Relaxed structures from a DFT study of one Ne atom in densified amorphous SiO2

They can include metastable forms, forms that only their symmetry keeps from distorting, and reference structures, such as a clean host or a free molecule. Many lattices were held, and may come from another functional. Learned potentials proposed many of the starting structures, and made any amorphous part.

A cell of the film with one added Ne (1 Ne, 80 O and 40 Si atoms), relaxed in r2SCAN+rVV10:
121
Lattice="11.6422 0.1301 0.0149 0.13 11.452 -0.1312 0.0149 -0.1336 11.8548" pbc="T T T"
O 8.416 1.765 0.001
Si 2.75 4.278 -0.007
Si 9.207 5.993 0.113
O 0.257 7.193 0.172
Si 2.788 1.456 0.283
Si 11.311 3.614 0.269
O 7.642 5.661 0.335
O 10.346 11.379 0.503
O 4.058 0.506 0.578
O 3.144 5.68 0.714
Si 5.68 11.43 0.738
O 3.189 2.944 0.823
Si 6.723 4.486 0.995
Si 3.615 7.216 0.964
O 1.505 0.894 1.081
O 5.227 7.368 1.092
Si 6.335 8.537 1.305
Si 7.855 1.863 1.516
O 9.689 6.782 1.455
O 5.628 10.002 1.537
O 6.454 1.061 1.662
Si 11.275 7.064 1.676
O 7.699 3.437 1.758
O 11.224 3.3 1.862
Si 10.12 11.476 2.09
O 5.739 4.852 2.242
O 0.315 5.615 2.285
O 2.978 7.8 2.339
O 2.317 10.329 2.399
Si 1.343 0.234 2.531
O 9.012 1.299 2.495
O 7.223 8.109 2.585
O 11.489 8.203 2.785
O 9.388 10.217 2.779
O 11.576 11.515 2.763
Si 11.405 4.422 3.033
Si 2.789 9.087 3.308
O 1.848 1.294 3.647
Si 5.918 4.366 3.795
O 10.02 4.659 3.82
O 0.978 3.813 3.967
O 5.825 2.759 4.068
Si 7.632 7.958 4.146
O 4.144 9.555 4.058
O 7.379 4.782 4.321
O 8.843 6.903 4.382
Si 0.153 8.236 4.366
O 1.676 8.781 4.445
Si 9.389 10.184 4.414
Si 0.965 2.316 4.548
O 11.024 2.088 4.56
O 4.713 5.059 4.607
Si 8.847 5.309 4.714
O 8.065 9.372 4.799
O 5.417 0.269 4.89
O 10.718 9.426 4.947
O 9.159 0.24 5.116
O 6.404 7.493 5.06
Si 5.473 1.831 5.343
O 0.093 6.874 5.265
Si 4.545 10.547 5.273
O 2.311 5.499 5.622
Si 10.226 1.296 5.708
Si 3.879 5.705 5.811
O 4.044 7.322 5.893
O 3.235 11.294 5.897
O 1.542 2.201 6.032
O 4.044 2.273 5.954
O 9.068 4.946 6.287
Si 5.47 7.985 6.275
Si 1.062 6.181 6.379
O 5.3 9.592 6.367
O 11.37 0.466 6.48
Si 2.837 1.377 6.536
O 6.462 2.007 6.595
O 9.502 2.357 6.666
O 0.355 4.96 7.154
O 4.423 5.155 7.253
Si 9.138 3.758 7.394
O 1.528 7.258 7.495
O 0.632 9.671 7.599
O 5.954 7.276 7.671
Si 11.384 11.124 7.739
O 9.792 10.691 7.787
O 2.693 1.324 8.126
Si 6.797 2.194 8.163
O 7.763 3.492 8.191
Si 5.063 6.112 8.409
Si 1.24 8.495 8.492
O 7.502 0.802 8.588
O 10.169 4.082 8.588
Si 0.08 4.383 8.639
Ne 4.96 11.294 8.584
Si 8.641 11.071 8.876
O 0.304 0.504 8.989
O 0.971 3.095 9.016
Si 1.519 1.578 9.208
O 5.581 2.564 9.199
O 2.601 9.027 9.21
O 3.908 6.828 9.282
O 7.763 9.775 9.355
O 5.846 5.168 9.456
O 0.119 8.118 9.616
O 0.29 5.554 9.739
Si 3.761 8.249 10.033
O 5.206 8.989 10.014
O 9.527 0.173 10.11
Si 5.238 3.834 10.168
O 3.632 4.033 10.447
Si 11.318 6.979 10.52
Si 6.653 9.542 10.521
O 2.298 1.37 10.609
O 9.693 6.785 10.697
O 6.411 11.014 11.165
O 10.994 2.103 11.322
Si 9.839 0.964 11.432
O 3.219 8.002 11.541
O 5.934 3.665 11.628
O 1.143 3.957 11.713
O 7.173 8.568 11.743
O 10.121 4.513 11.798

A cell of the film with one added Ne (1 Ne, 80 O and 40 Si atoms), relaxed in r2SCAN+rVV10:
121
Lattice="11.6422 0.1301 0.0149 0.13 11.452 -0.1312 0.0149 -0.1336 11.8548" pbc="T T T"
O 8.448 1.772 0.025
Si 2.746 4.293 -0.015
O 10.092 4.624 -0.017
Si 9.189 5.968 0.108
O 0.241 7.161 0.134
Si 2.792 1.472 0.304
Si 11.322 3.613 0.265
O 7.623 5.651 0.337
O 4.067 0.534 0.609
O 10.477 11.504 0.563
O 3.126 5.7 0.699
O 3.187 2.968 0.826
Si 5.685 11.441 0.751
Si 6.706 4.477 1
Si 3.598 7.233 0.953
O 1.515 0.916 1.113
O 5.205 7.362 1.119
Si 6.31 8.537 1.291
O 9.675 6.795 1.425
Si 7.875 1.868 1.534
O 5.622 10.008 1.539
Si 11.266 7.052 1.645
O 6.481 1.052 1.677
O 7.69 3.44 1.765
O 11.257 3.269 1.856
Si 10.17 11.537 2.133
O 5.72 4.834 2.248
O 0.297 5.597 2.252
O 2.948 7.822 2.318
O 2.343 10.365 2.434
O 9.026 1.332 2.535
Si 1.368 0.27 2.573
O 7.228 8.113 2.553
O 11.497 8.188 2.757
O 9.428 10.245 2.753
O 11.61 11.544 2.845
Si 11.405 4.408 3.02
Si 2.789 9.092 3.312
O 1.881 1.341 3.673
Si 5.916 4.354 3.801
O 10.007 4.649 3.785
O 0.974 3.839 3.98
O 5.832 2.749 4.087
Si 7.631 7.961 4.117
O 4.151 9.526 4.07
O 7.378 4.78 4.318
Si 0.155 8.213 4.34
O 8.838 6.9 4.357
O 1.67 8.771 4.438
Si 9.407 10.179 4.387
O 11.045 2.117 4.593
Si 0.985 2.347 4.58
O 4.721 5.052 4.621
Si 8.849 5.306 4.693
O 8.071 9.38 4.755
O 5.415 0.255 4.881
O 10.716 9.395 4.929
O 6.405 7.512 5.044
O 9.191 0.228 5.104
O 0.098 6.841 5.226
Si 4.546 10.536 5.273
Si 5.485 1.811 5.355
O 2.327 5.487 5.626
Si 10.233 1.298 5.712
Si 3.891 5.701 5.824
O 4.055 7.318 5.908
O 3.23 11.285 5.882
O 4.065 2.256 5.986
O 1.568 2.217 6.063
O 9.087 4.945 6.265
Si 5.483 7.988 6.275
Si 1.057 6.157 6.356
O 5.301 9.595 6.382
O 11.378 0.483 6.499
Si 2.851 1.361 6.553
O 6.481 1.954 6.608
O 9.467 2.344 6.652
O 0.353 4.931 7.124
O 4.438 5.154 7.266
Si 9.133 3.756 7.373
O 1.503 7.244 7.471
O 0.588 9.653 7.584
O 5.981 7.272 7.665
Si 11.378 11.127 7.749
O 9.777 10.733 7.803
O 2.716 1.261 8.145
Si 6.8 2.205 8.171
O 7.746 3.52 8.162
Si 5.079 6.122 8.413
Si 1.195 8.471 8.47
O 10.178 4.044 8.565
Si 0.089 4.345 8.61
O 7.521 0.844 8.659
Si 8.638 11.083 8.911
O 0.312 0.48 9.009
O 0.995 3.066 8.983
Si 1.535 1.551 9.217
O 5.572 2.579 9.188
O 2.541 9.014 9.202
O 3.923 6.856 9.268
O 7.734 9.79 9.344
O 5.849 5.183 9.474
O 11.708 8.205 9.594
O 0.297 5.515 9.71
O 5.147 9.083 9.946
Si 3.737 8.278 10.007
O 9.529 0.102 10.184
Si 5.233 3.842 10.168
O 3.628 4.045 10.441
Si 11.297 6.928 10.486
Si 6.603 9.57 10.492
O 2.299 1.369 10.629
O 9.676 6.698 10.652
O 6.402 11.032 11.169
O 11.008 2.137 11.261
Si 9.875 0.987 11.441
O 3.232 8.027 11.527
O 5.923 3.654 11.63
O 1.142 3.969 11.699
O 7.082 8.552 11.694
Ne 9.695 9.117 11.667

A cell of the film with one added Ne (1 Ne, 80 O and 40 Si atoms), relaxed in r2SCAN+rVV10:
121
Lattice="11.6422 0.1301 0.0149 0.13 11.452 -0.1312 0.0149 -0.1336 11.8548" pbc="T T T"
O 8.439 1.73 -0.008
Si 2.756 4.276 -0.018
Si 9.213 5.985 0.104
O 0.261 7.195 0.154
Si 2.793 1.454 0.278
Si 11.319 3.607 0.253
O 7.648 5.654 0.329
O 10.4 11.377 0.518
O 4.067 0.51 0.573
O 3.151 5.677 0.703
Si 5.687 11.427 0.727
O 3.191 2.944 0.816
Si 6.735 4.474 0.988
Si 3.624 7.213 0.951
O 1.512 0.888 1.076
O 5.236 7.361 1.081
Si 6.341 8.534 1.288
O 9.699 6.776 1.442
Si 7.875 1.847 1.503
O 5.631 9.998 1.522
O 6.47 1.052 1.653
O 7.719 3.423 1.735
Si 11.285 7.062 1.659
O 11.24 3.294 1.847
Si 10.147 11.473 2.099
O 5.753 4.831 2.238
O 0.331 5.613 2.261
O 2.986 7.798 2.325
O 2.336 10.33 2.396
Si 1.36 0.234 2.532
O 9.029 1.292 2.491
O 7.23 8.113 2.57
O 11.499 8.198 2.772
O 9.411 10.21 2.774
O 11.598 11.513 2.785
Si 11.423 4.421 3.015
Si 2.801 9.081 3.299
O 1.872 1.301 3.637
Si 5.939 4.355 3.793
O 10.038 4.663 3.8
O 0.998 3.819 3.95
O 5.859 2.75 4.081
Si 7.643 7.961 4.13
O 4.156 9.54 4.052
O 7.401 4.784 4.307
O 8.858 6.909 4.36
Si 0.165 8.226 4.353
O 1.686 8.775 4.434
Si 9.406 10.178 4.408
Si 0.988 2.323 4.537
O 11.046 2.098 4.553
O 4.732 5.048 4.604
Si 8.868 5.316 4.695
O 8.075 9.375 4.787
O 5.425 0.257 4.87
O 10.73 9.412 4.944
O 9.184 0.237 5.103
O 6.421 7.492 5.051
O 0.11 6.859 5.243
Si 5.497 1.811 5.344
Si 4.555 10.539 5.262
O 2.33 5.488 5.623
Si 10.242 1.302 5.695
Si 3.899 5.695 5.807
O 4.061 7.313 5.888
O 3.247 11.291 5.886
O 1.569 2.209 6.02
O 4.072 2.265 5.959
O 9.095 4.96 6.267
Si 5.486 7.981 6.267
Si 1.074 6.173 6.366
O 5.311 9.587 6.36
O 11.388 0.479 6.474
Si 2.855 1.374 6.53
O 6.483 1.944 6.604
O 9.503 2.363 6.641
O 0.363 4.955 7.141
O 4.449 5.147 7.248
Si 9.146 3.766 7.369
O 1.53 7.259 7.478
O 0.632 9.674 7.588
O 5.974 7.273 7.663
Si 11.392 11.132 7.729
O 9.795 10.714 7.77
O 2.701 1.314 8.119
O 7.756 3.517 8.147
Si 6.817 2.199 8.163
Si 5.079 6.112 8.402
Si 1.238 8.493 8.477
Ne 4.998 11.304 8.54
O 7.552 0.841 8.639
O 10.175 4.073 8.571
Si 0.084 4.378 8.626
Si 8.66 11.071 8.883
O 0.309 0.506 8.983
O 0.98 3.093 9.004
Si 1.528 1.576 9.2
O 5.594 2.572 9.187
O 2.597 9.023 9.201
O 3.916 6.83 9.261
O 7.758 9.78 9.332
O 5.856 5.176 9.461
O 0.113 8.113 9.596
O 0.29 5.55 9.725
Si 3.763 8.248 10.017
O 5.205 8.996 9.996
O 9.564 0.098 10.137
Si 5.247 3.836 10.162
O 3.641 4.031 10.438
Si 11.318 6.976 10.504
Si 6.653 9.544 10.503
O 2.303 1.369 10.603
O 9.694 6.777 10.685
O 6.413 11.014 11.151
O 11.005 2.096 11.304
Si 9.871 0.938 11.432
O 3.228 7.998 11.527
O 5.942 3.657 11.621
O 1.149 3.955 11.695
O 7.173 8.567 11.723
O 10.127 4.505 11.785

A cell of the film with one added Ne (1 Ne, 80 O and 40 Si atoms), relaxed in r2SCAN+rVV10:
121
Lattice="11.6422 0.1301 0.0149 0.13 11.452 -0.1312 0.0149 -0.1336 11.8548" pbc="T T T"
O 8.452 1.697 0.018
Si 2.726 4.302 -0.007
Si 9.182 5.988 0.125
O 0.233 7.197 0.148
Si 2.773 1.485 0.319
Si 11.298 3.619 0.262
O 7.619 5.66 0.366
O 4.04 0.541 0.636
O 10.476 11.416 0.572
O 3.114 5.709 0.701
O 3.169 2.981 0.838
Si 5.66 11.442 0.753
Si 3.598 7.24 0.938
Si 6.715 4.469 1.019
O 1.49 0.937 1.126
O 5.209 7.362 1.088
Si 6.311 8.541 1.273
Si 7.873 1.837 1.521
O 9.681 6.785 1.454
O 5.606 10.002 1.531
O 6.465 1.049 1.676
O 7.715 3.415 1.738
Si 11.269 7.064 1.657
O 11.225 3.293 1.854
Si 10.166 11.496 2.139
O 5.74 4.797 2.283
O 0.315 5.611 2.252
O 2.95 7.828 2.304
O 2.311 10.361 2.415
O 9.019 1.293 2.523
O 7.222 8.108 2.535
Si 1.351 0.274 2.58
O 11.494 8.195 2.773
O 9.44 10.203 2.763
O 11.466 0.1 2.996
Si 11.406 4.425 3.017
Si 2.771 9.095 3.296
O 1.871 1.334 3.688
Si 5.932 4.312 3.835
O 10.014 4.672 3.786
O 0.979 3.84 3.962
O 5.887 2.707 4.137
Si 7.611 7.96 4.101
O 4.124 9.546 4.054
O 7.385 4.765 4.349
O 8.815 6.902 4.358
Si 0.156 8.207 4.355
O 1.67 8.771 4.439
Si 9.415 10.16 4.395
O 11.033 2.139 4.595
Si 0.977 2.356 4.58
O 4.71 4.978 4.643
Si 8.854 5.314 4.701
O 8.069 9.369 4.735
O 5.394 0.225 4.927
O 6.366 7.534 5.014
O 10.717 9.381 4.958
O 9.203 0.218 5.093
O 0.109 6.829 5.228
Si 4.483 10.528 5.287
Si 5.492 1.778 5.401
Si 10.225 1.305 5.708
O 2.304 5.424 5.671
Si 3.873 5.634 5.838
O 4.023 7.251 5.877
O 3.182 11.307 5.887
O 4.065 2.263 5.986
O 1.562 2.252 6.066
O 9.119 4.966 6.269
Si 5.427 7.957 6.251
Si 1.049 6.149 6.376
O 5.164 9.546 6.401
O 11.384 0.507 6.494
Si 2.838 1.389 6.558
O 9.433 2.347 6.637
O 6.456 1.871 6.684
Ne 7.357 10.732 6.717
O 0.313 4.951 7.155
O 4.432 5.117 7.286
Si 9.121 3.765 7.363
O 1.493 7.256 7.473
O 5.959 7.25 7.633
O 0.578 9.672 7.589
Si 11.382 11.156 7.747
O 9.776 10.794 7.796
O 7.703 3.58 8.109
O 2.719 1.308 8.153
Si 6.807 2.235 8.218
Si 5.066 6.114 8.411
Si 1.19 8.489 8.47
O 10.153 4.017 8.576
Si 11.696 4.488 8.65
O 7.614 0.965 8.805
Si 8.668 11.123 8.944
O 0.321 0.509 9.002
O 0.983 3.095 9.012
Si 1.536 1.581 9.225
O 5.569 2.604 9.218
O 3.904 6.863 9.243
O 2.543 9.031 9.193
O 7.726 9.843 9.339
O 5.835 5.207 9.501
O 11.708 8.229 9.601
O 0.238 5.535 9.732
O 5.16 9.067 9.936
Si 3.737 8.284 9.991
O 9.607 0.022 10.213
Si 5.22 3.864 10.193
O 3.612 4.056 10.452
Si 11.276 6.969 10.505
Si 6.603 9.591 10.486
O 2.292 1.381 10.64
O 9.653 6.774 10.698
O 6.356 11.046 11.161
O 10.999 2.114 11.298
Si 9.898 0.931 11.465
O 3.23 8.031 11.511
O 5.909 3.672 11.652
O 1.123 3.974 11.702
O 7.108 8.585 11.691
O 10.095 4.507 11.804

A cell of the film with one added Ne (1 Ne, 80 O and 40 Si atoms), relaxed in r2SCAN+rVV10:
121
Lattice="11.6234 0.0906 0.259 0.0904 11.5433 0.0613 0.2577 0.0602 11.6599" pbc="T T T"
Si 0.66 8.556 0.167
O 5.477 3.914 0.701
O 4.156 6.884 0.786
O 8.394 1.242 1.133
O 1.088 3.197 1.072
O 9.683 5.804 1.058
Si 3.609 0.425 1.309
O 6.876 9.199 1.282
O 0.507 7.594 1.447
O 4.85 1.463 1.476
Si 4.89 3.027 1.927
O 4.077 10.523 1.949
O 2.324 1.047 2.082
O 9.654 3.333 2.221
Si 1.944 2.611 2.317
O 3.362 3.423 2.337
Si 9.302 4.925 2.366
Si 4.17 6.809 2.418
Si 9.135 1.824 2.452
O 9.109 9.827 2.538
O 7.714 5.076 2.586
O 10.303 0.7 2.744
Si 7.478 9.66 2.712
O 2.627 6.429 2.771
Si 1.392 7.483 2.805
O 1.995 8.981 2.898
O 5.26 5.83 3.078
O 4.463 8.268 3.087
Si 3.482 9.558 3.08
O 5.825 3.328 3.217
O 6.911 11.065 3.375
Si 6.44 4.808 3.532
Si 10.031 10.789 3.477
O 10.095 5.516 3.632
O 8.092 1.793 3.719
O 1.092 2.709 3.679
O 7.088 8.513 3.792
O 0.488 7 4.021
O 11.312 10.087 4.129
O 3.366 10.458 4.398
Si 7.636 0.405 4.45
Si 10.791 6.368 4.806
O 9.091 11.118 4.759
O 0.825 0.397 5.018
O 6.97 4.947 5.049
Si 0.882 2.004 5.128
Ne 2.478 5.138 5.283
Si 6.485 8.655 5.282
Si 0.262 10.482 5.316
O 9.833 7.553 5.354
O 5.518 9.906 5.571
Si 4.175 10.774 5.74
O 4.296 0.817 5.788
O 5.735 7.303 5.752
O 1.212 9.286 5.814
O 7.005 0.512 5.918
O 11.136 5.356 6.019
O 2.132 2.365 6.068
O 11.171 2.693 6.072
O 7.743 8.876 6.267
O 3.289 7.837 6.354
O 4.5 3.319 6.464
O 8.944 3.936 6.519
Si 7.681 4.947 6.509
Si 3.584 1.996 6.63
Si 8.898 7.815 6.646
Si 10.549 4.026 6.743
O 10.818 10.747 6.76
Si 2.333 9.002 6.914
O 8.245 6.388 7.032
Si 4.682 7.313 6.985
O 3.272 10.328 7.021
O 4.343 5.823 7.435
Si 7.132 0.191 7.511
Si 4.969 4.364 7.606
O 6.568 4.5 7.574
O 9.684 8.575 7.838
Si 9.971 10.18 7.997
O 8.629 11.086 8.039
O 6.887 1.675 8.132
O 3.432 1.534 8.188
O 5.26 8.238 8.189
O 6.064 10.76 8.181
O 10.919 4.122 8.318
O 1.733 8.533 8.331
O 0.919 6.005 8.656
O 4.363 3.797 8.987
Si 5.509 9.552 9.123
Si 1.645 7.276 9.346
O 10.832 10.307 9.344
Si 3.891 2.338 9.516
Si 11.397 5.093 9.522
Si 6.745 2.043 9.702
O 4.066 9.971 9.736
O 3.14 7.032 9.951
O 1.492 11.08 10.042
O 6.981 3.588 10.052
O 10.091 5.866 10.114
O 5.224 1.661 10.163
O 6.597 9.211 10.303
O 7.907 1.206 10.387
O 0.509 4.15 10.432
O 2.679 2.595 10.544
O 5.326 5.683 10.455
O 0.652 7.661 10.554
Si 11.528 10.939 10.648
Si 2.885 10.499 10.702
O 10.526 0.687 11
Si 6.445 4.696 11.087
Si 3.919 6.172 11.092
Si 1.832 3.777 11.276
O 8.762 7.901 11.277
O 3.444 0.186 11.449
Si 8.942 0.542 11.395
O 7.742 5.555 11.433
Si 9.154 6.321 11.363
Si 7.776 9.188 11.436
O 8.696 10.511 11.365
O 2.852 5.018 11.486
O 2.412 9.274 11.678
O 11.495 9.939 11.952

A cell of the film with one added Ne (1 Ne, 80 O and 40 Si atoms), relaxed in r2SCAN+rVV10:
121
Lattice="11.6234 0.0906 0.259 0.0904 11.5433 0.0613 0.2577 0.0602 11.6599" pbc="T T T"
Si 0.666 8.545 0.176
O 11.239 9.865 0.309
O 5.481 3.909 0.701
O 4.135 6.87 0.794
O 8.392 1.243 1.139
O 1.088 3.177 1.053
O 9.682 5.803 1.058
Si 3.616 0.418 1.311
O 6.878 9.199 1.287
O 0.52 7.571 1.449
O 4.856 1.457 1.476
Si 4.891 3.022 1.925
O 4.085 10.518 1.954
O 2.329 1.039 2.081
O 9.66 3.333 2.224
Si 1.943 2.603 2.303
O 3.36 3.417 2.325
Si 9.304 4.925 2.367
Si 4.167 6.8 2.426
Si 9.137 1.825 2.457
O 9.114 9.829 2.545
O 7.716 5.067 2.587
O 10.305 0.703 2.748
Si 7.483 9.663 2.716
O 2.63 6.416 2.802
Si 1.397 7.475 2.813
O 1.997 8.974 2.894
O 5.266 5.826 3.074
O 4.464 8.262 3.088
Si 3.484 9.551 3.081
O 5.822 3.324 3.219
O 6.915 11.068 3.378
Si 6.441 4.802 3.532
Si 10.035 10.794 3.484
O 10.095 5.522 3.631
O 8.095 1.796 3.725
O 1.083 2.707 3.659
O 7.092 8.517 3.797
O 0.484 7.011 4.029
O 11.319 10.101 4.138
O 3.36 10.45 4.399
Si 7.639 0.407 4.455
Si 10.785 6.379 4.805
O 9.094 11.12 4.765
O 0.833 0.41 5.036
O 6.965 4.95 5.05
Si 0.885 2.02 5.118
O 9.823 7.564 5.345
Si 6.484 8.66 5.285
Si 0.265 10.497 5.327
O 5.516 9.911 5.569
Si 4.172 10.779 5.736
O 4.289 0.823 5.766
O 5.735 7.307 5.751
O 1.21 9.297 5.823
O 7.004 0.509 5.922
O 2.145 2.405 6.037
O 11.131 5.372 6.021
O 11.174 2.713 6.057
O 7.738 8.883 6.275
O 4.517 3.326 6.448
O 3.288 7.847 6.352
O 8.941 3.941 6.509
Si 7.68 4.954 6.507
Si 3.59 2.01 6.606
Si 8.897 7.822 6.643
Si 10.545 4.038 6.736
O 10.823 10.762 6.773
Si 2.335 9.01 6.919
O 8.247 6.393 7.028
Si 4.679 7.315 6.982
O 3.274 10.337 7.023
O 4.335 5.824 7.422
Si 7.134 0.188 7.514
Si 4.97 4.369 7.597
O 6.57 4.513 7.577
O 9.691 8.578 7.833
Si 9.976 10.182 8.005
O 8.631 11.084 8.047
O 6.894 1.674 8.133
O 3.436 1.541 8.162
O 5.26 8.235 8.189
O 6.065 10.758 8.186
Ne 0.409 1.443 8.276
O 10.905 4.136 8.311
O 1.738 8.536 8.335
O 0.917 6.008 8.656
O 4.362 3.799 8.976
Si 5.509 9.548 9.125
Si 1.646 7.277 9.347
O 10.831 10.298 9.357
Si 3.891 2.337 9.497
Si 11.392 5.097 9.518
Si 6.745 2.043 9.701
O 4.065 9.962 9.739
O 6.978 3.589 10.049
O 3.139 7.028 9.951
O 10.091 5.871 10.116
O 1.492 11.061 10.061
O 5.221 1.661 10.151
O 6.595 9.207 10.307
O 7.909 1.212 10.393
O 0.502 4.14 10.419
O 2.671 2.583 10.519
O 5.323 5.681 10.46
O 0.655 7.66 10.557
Si 2.889 10.487 10.713
Si 11.528 10.925 10.664
O 10.528 0.677 11.017
Si 6.444 4.694 11.087
Si 3.913 6.163 11.093
Si 1.828 3.763 11.258
O 8.761 7.902 11.281
Si 8.941 0.542 11.402
O 7.741 5.555 11.432
Si 9.153 6.322 11.364
Si 7.774 9.188 11.44
O 8.691 10.512 11.367
O 3.452 0.177 11.451
O 2.847 5.003 11.473
O 2.419 9.262 11.691

A cell of the film with one added Ne (1 Ne, 80 O and 40 Si atoms), relaxed in r2SCAN+rVV10:
121
Lattice="11.6234 0.0906 0.259 0.0904 11.5433 0.0613 0.2577 0.0602 11.6599" pbc="T T T"
Si 0.667 8.549 0.172
O 11.236 9.865 0.299
O 5.479 3.916 0.704
O 4.159 6.888 0.793
O 9.69 5.786 1.045
O 8.384 1.22 1.144
O 1.088 3.202 1.057
Si 3.605 0.429 1.309
O 6.868 9.188 1.291
O 0.523 7.579 1.448
O 4.846 1.466 1.474
Si 4.887 3.029 1.929
O 4.075 10.527 1.949
O 2.319 1.052 2.082
O 9.65 3.32 2.224
Si 1.937 2.616 2.308
O 3.358 3.425 2.337
Si 9.307 4.915 2.359
Si 4.179 6.812 2.425
Si 9.13 1.812 2.456
O 9.11 9.818 2.543
O 7.72 5.072 2.582
O 10.301 0.693 2.748
Si 7.479 9.651 2.717
O 2.64 6.424 2.792
Si 1.402 7.477 2.811
O 1.999 8.978 2.899
O 5.274 5.836 3.079
O 4.469 8.274 3.089
Si 3.484 9.559 3.08
O 5.824 3.331 3.218
O 6.91 11.056 3.38
Si 6.448 4.807 3.531
Si 10.031 10.782 3.482
O 10.106 5.51 3.619
O 8.089 1.785 3.726
O 1.068 2.715 3.659
O 7.093 8.505 3.799
O 0.491 7.001 4.024
O 11.317 10.09 4.136
O 3.366 10.461 4.397
Si 7.636 0.396 4.455
Si 10.791 6.366 4.797
O 9.09 11.108 4.763
O 0.832 0.407 5.02
O 6.98 4.946 5.048
Si 0.881 2.016 5.115
O 9.824 7.548 5.335
Si 6.485 8.653 5.286
Si 0.266 10.495 5.321
O 5.519 9.906 5.569
Si 4.18 10.782 5.735
O 4.299 0.825 5.773
O 5.734 7.303 5.756
O 1.212 9.299 5.824
O 7.005 0.502 5.923
O 2.147 2.401 6.024
O 11.135 5.357 6.013
O 11.176 2.697 6.076
O 7.742 8.876 6.272
O 3.286 7.847 6.353
O 4.515 3.327 6.451
O 8.947 3.936 6.529
Si 7.686 4.949 6.511
Si 3.587 2.012 6.604
Si 8.902 7.815 6.636
Si 10.552 4.031 6.745
O 10.823 10.766 6.766
Si 2.339 9.017 6.919
O 8.252 6.389 7.031
Si 4.675 7.315 6.985
O 3.28 10.341 7.02
O 4.332 5.824 7.426
Si 7.135 0.181 7.515
Si 4.969 4.37 7.6
O 6.569 4.512 7.577
O 9.702 8.573 7.819
Si 9.978 10.177 7.996
O 8.632 11.077 8.045
O 6.893 1.666 8.135
O 3.412 1.55 8.16
O 5.251 8.236 8.193
O 6.066 10.753 8.187
O 10.93 4.138 8.317
O 1.753 8.556 8.344
O 0.931 6.032 8.63
O 4.359 3.801 8.978
Si 5.501 9.549 9.128
Si 1.66 7.289 9.345
O 10.834 10.289 9.347
Si 3.875 2.342 9.495
Si 11.412 5.125 9.508
Si 6.723 2.02 9.704
O 4.06 9.977 9.738
O 3.15 7.032 9.954
O 5.196 1.647 10.142
O 6.96 3.565 10.051
O 10.109 5.902 10.098
O 1.481 11.079 10.051
O 6.583 9.201 10.312
O 7.858 1.163 10.41
O 0.533 4.195 10.42
O 2.665 2.598 10.525
O 5.338 5.687 10.457
O 0.665 7.656 10.556
Si 2.879 10.502 10.705
Si 11.519 10.925 10.655
O 10.505 0.666 11.002
Ne 9.616 3.287 10.995
Si 6.447 4.685 11.083
Si 3.931 6.175 11.095
Si 1.841 3.789 11.266
O 8.747 7.887 11.285
Si 8.922 0.517 11.404
O 7.759 5.528 11.412
Si 9.161 6.315 11.354
Si 7.762 9.173 11.444
O 8.694 10.485 11.373
O 3.434 0.19 11.452
O 2.876 5.013 11.492
O 2.415 9.274 11.683

A cell of the film with one added Ne (1 Ne, 80 O and 40 Si atoms), relaxed in r2SCAN+rVV10:
121
Lattice="11.6234 0.0906 0.259 0.0904 11.5433 0.0613 0.2577 0.0602 11.6599" pbc="T T T"
Si 0.685 8.551 0.192
O 11.243 9.857 0.306
O 5.505 3.917 0.637
O 4.17 6.948 0.784
O 9.758 5.739 0.998
O 8.38 1.216 1.132
O 1.106 3.295 1.121
Si 3.626 0.472 1.306
O 6.882 9.119 1.286
O 4.878 1.496 1.482
O 0.545 7.606 1.485
Si 4.936 3.07 1.899
O 4.07 10.57 1.96
O 2.34 1.115 2.06
O 9.65 3.286 2.245
Si 1.986 2.678 2.337
O 3.415 3.474 2.332
Si 9.361 4.898 2.329
Si 4.205 6.876 2.415
Si 9.136 1.768 2.454
O 7.779 5.133 2.517
O 9.111 9.746 2.51
O 10.303 0.63 2.706
Si 7.483 9.579 2.716
O 2.677 6.468 2.807
Si 1.426 7.506 2.848
O 5.327 5.908 3.033
O 2.018 9.009 2.953
O 4.489 8.332 3.099
Si 3.497 9.614 3.109
O 5.898 3.411 3.159
Si 10.046 10.711 3.432
O 6.923 10.988 3.378
Si 6.512 4.893 3.475
O 10.17 5.498 3.58
O 8.108 1.703 3.733
O 1.171 2.756 3.725
O 7.094 8.454 3.82
O 0.515 7 4.054
O 11.309 9.995 4.104
O 3.394 10.545 4.412
Si 7.669 0.303 4.455
O 9.129 11.026 4.73
Si 10.805 6.352 4.788
O 0.719 0.389 4.884
O 7.077 5.074 4.979
Si 0.84 1.978 5.114
O 9.803 7.507 5.325
Si 6.478 8.621 5.306
Si 0.232 10.464 5.279
Ne 6.496 2.65 5.556
O 5.495 9.863 5.594
O 5.723 7.273 5.786
O 1.218 9.313 5.806
Si 4.193 10.791 5.779
O 7.059 0.33 5.934
O 4.34 0.83 5.898
O 11.122 2.689 6.028
O 11.125 5.342 6.01
O 2.036 2.191 6.161
O 3.283 7.869 6.341
O 7.74 8.856 6.285
O 4.287 3.37 6.514
Si 7.668 4.985 6.491
O 8.918 3.951 6.557
Si 8.907 7.799 6.642
Si 3.515 1.963 6.715
Si 10.532 4.018 6.738
O 10.824 10.749 6.756
Si 2.324 9.022 6.918
Si 4.651 7.317 7.002
O 3.262 10.347 7.041
O 8.245 6.391 7.082
Si 7.16 0.125 7.538
O 6.477 4.522 7.464
O 4.255 5.849 7.479
Si 4.883 4.389 7.614
O 9.732 8.554 7.81
Si 10.006 10.155 8.004
O 6.908 1.633 8.106
O 8.655 11.041 8.098
O 5.243 8.228 8.204
O 6.081 10.726 8.225
O 3.411 1.536 8.283
O 10.964 4.104 8.3
O 1.723 8.541 8.33
O 0.962 6.006 8.655
O 4.381 3.809 9.031
Si 5.51 9.52 9.155
O 10.871 10.272 9.349
Si 1.667 7.286 9.35
Si 11.441 5.082 9.502
Si 3.922 2.353 9.584
Si 6.782 2.059 9.666
O 4.075 9.958 9.767
O 3.17 7.076 9.945
O 6.992 3.623 9.962
O 10.132 5.865 10.071
O 1.504 11.078 10.07
O 5.278 1.675 10.176
O 6.599 9.143 10.32
O 7.963 1.26 10.367
O 0.555 4.146 10.419
O 5.356 5.735 10.451
O 0.691 7.648 10.58
O 2.747 2.63 10.651
Si 2.901 10.507 10.728
Si 11.541 10.916 10.662
O 10.527 0.655 11.009
Si 6.473 4.714 11.031
Si 3.949 6.224 11.091
Si 1.864 3.828 11.311
Si 9.205 6.302 11.332
O 8.813 7.887 11.279
O 3.473 0.206 11.446
Si 8.939 0.531 11.388
O 7.787 5.544 11.385
Si 7.788 9.147 11.441
O 8.651 10.509 11.356
O 2.871 5.082 11.493
O 2.427 9.292 11.718
